Relaxed surfaces of Pb2HfF8 (C2/m)

Miller indices refer to the conventional cell with roughly a = 10.5 Å, b = 7.8 Å, c = 4.8 Å, beta = 108.7°. A slab's termination, or an adsorbate's site, needn't be the most stable one. Unless it was free, the lattice is the bulk crystal's, which may come from another functional.

A (001) slab (24 F, 3 Hf and 6 Pb atoms), relaxed in r2SCAN:
33
Lattice="6.5475 0 0 -1.9508 6.2502 0 0 0 27.2421" pbc="T T F"
Pb 4.386 1.59 7.609
F 6.409 0.102 7.894
F -1.018 3.736 7.868
F 0.728 6.109 7.868
F 2.677 2.847 8.352
Hf -0.748 5.365 8.997
F 4.499 1.506 9.838
F 0.614 4.364 10.046
F 1.331 0.752 10.19
F 4.275 4.755 10.19
Pb 2.594 2.908 10.626
Pb 5.698 0.624 12.065
F 0.381 2.779 12.451
F 2.057 5.058 12.451
F -0.804 5.407 12.568
F 3.879 1.963 12.805
Hf 0.547 4.413 13.621
F 5.714 0.613 14.437
F 1.898 3.419 14.674
F -0.963 3.768 14.791
F 0.713 6.047 14.791
Pb 3.894 1.951 15.178
Pb -1.499 5.918 16.616
F 1.714 1.824 17.052
F 3.366 4.071 17.052
F 0.48 4.462 17.196
F 5.093 1.07 17.404
Hf 1.842 3.461 18.245
F -1.582 5.979 18.89
F 3.184 2.474 19.348
F 0.367 2.718 19.374
F 2.112 5.091 19.374
Pb 5.206 0.986 19.633

A (20-1) slab (24 F, 3 Hf and 6 Pb atoms), relaxed in r2SCAN:
33
Lattice="7.0457 0 0 -2.774 6.4766 0 0 0 27.1028" pbc="T T F"
F 4.851 1.447 7.443
F -0.097 4.711 8.258
F -0.098 1.76 9.338
F 2.615 5.874 9.338
Hf 4.941 1.388 9.352
Pb 1.544 3.628 9.363
F 2.976 0.972 9.546
F 4.55 3.358 9.546
Pb -1.561 5.677 9.697
F 0.108 4.576 10.933
F 5.199 1.218 11.36
F 2.554 2.962 11.59
F -2.141 6.059 12.149
F 3.22 0.828 13.443
F 4.778 3.191 13.443
Pb -0.488 4.969 13.537
Pb 6.092 0.629 13.566
Hf 2.802 2.799 13.551
F 0.826 2.407 13.66
F 2.385 4.77 13.66
F -2.075 6.015 14.953
F 3.05 2.635 15.513
F 0.405 4.38 15.743
F 5.496 1.022 16.17
Pb -2.654 6.397 17.406
F 1.054 2.24 17.557
F 2.628 4.626 17.557
Pb 4.06 1.969 17.74
F -1.343 3.837 17.765
Hf 0.663 4.209 17.75
F 0.215 6.201 17.765
F 5.701 0.887 18.845
F 0.753 4.15 19.66

A (201) slab (32 F, 4 Hf and 8 Pb atoms), relaxed in r2SCAN:
44
Lattice="7.7585 0 0 -3.8793 8.2038 0 0 0 27.6225" pbc="T T F"
Pb 0 0.6 7.789
F 2.389 0.609 8.116
F 5.369 0.609 8.116
F 3.879 2.635 9.304
F 3.879 7.366 9.425
Hf 3.879 0.625 9.484
F 0 1.913 9.473
F 0 6.897 9.51
Pb 3.879 4.873 10.435
F 2.485 0.812 10.951
F 5.274 0.812 10.951
F -1.521 4.965 10.995
F 1.521 4.965 10.995
Pb 0 0.676 11.537
F 0 3.018 12.273
F 3.879 3.543 12.331
Hf 0 5.01 12.26
F 3.879 6.35 12.268
F 0 6.99 12.438
Pb 3.879 1.099 13.368
F 1.369 1.062 13.83
F 6.39 1.062 13.83
F -1.369 5.042 13.792
F 1.369 5.042 13.792
Pb 3.879 5.006 14.254
F 3.879 7.319 15.185
F 3.879 2.562 15.292
F 0 3.087 15.35
Hf 0 1.095 15.362
F 0 7.958 15.355
Pb 0 5.429 16.086
F 1.521 1.14 16.628
F 6.238 1.14 16.628
F -2.485 5.293 16.671
F 2.485 5.293 16.671
Pb 3.879 1.232 17.188
F 0 4.192 18.15
Hf 3.879 5.48 18.139
F 3.879 7.411 18.112
F 0 6.943 18.198
F 3.879 3.47 18.318
F -2.389 5.495 19.507
F 2.389 5.495 19.507
Pb 0 5.505 19.833

A (100) slab (24 F, 3 Hf and 6 Pb atoms), relaxed in r2SCAN:
33
Lattice="4.809 0 0 0 7.7585 0 0 0 28.0988" pbc="T T F"
Pb 4.229 0 7.623
F 1.571 3.879 7.877
F 3.907 2.337 8.054
F 3.907 5.421 8.054
F 1.918 0 8.228
Hf 3.094 3.879 9.067
F 4.269 0 9.833
F 2.282 2.462 10.305
F 2.282 5.296 10.305
F 4.627 3.879 10.365
Pb 1.961 0 10.673
Pb 1.13 3.879 12.473
F 3.256 0 12.811
F 0.812 1.393 12.845
F 0.812 6.365 12.845
F 3.676 3.879 13.23
Hf 0 0 14.049
F 1.133 3.879 14.869
F 1.553 0 15.287
F 3.997 1.393 15.254
F 3.997 6.365 15.254
Pb 3.679 3.879 15.626
Pb 2.848 0 17.426
F 0.182 3.879 17.734
F 2.527 2.462 17.793
F 2.527 5.296 17.793
F 0.54 0 18.266
Hf 1.715 3.879 19.032
F 2.892 0 19.871
F 0.902 2.337 20.045
F 0.902 5.421 20.045
F 3.238 3.879 20.222
Pb 0.58 0 20.476
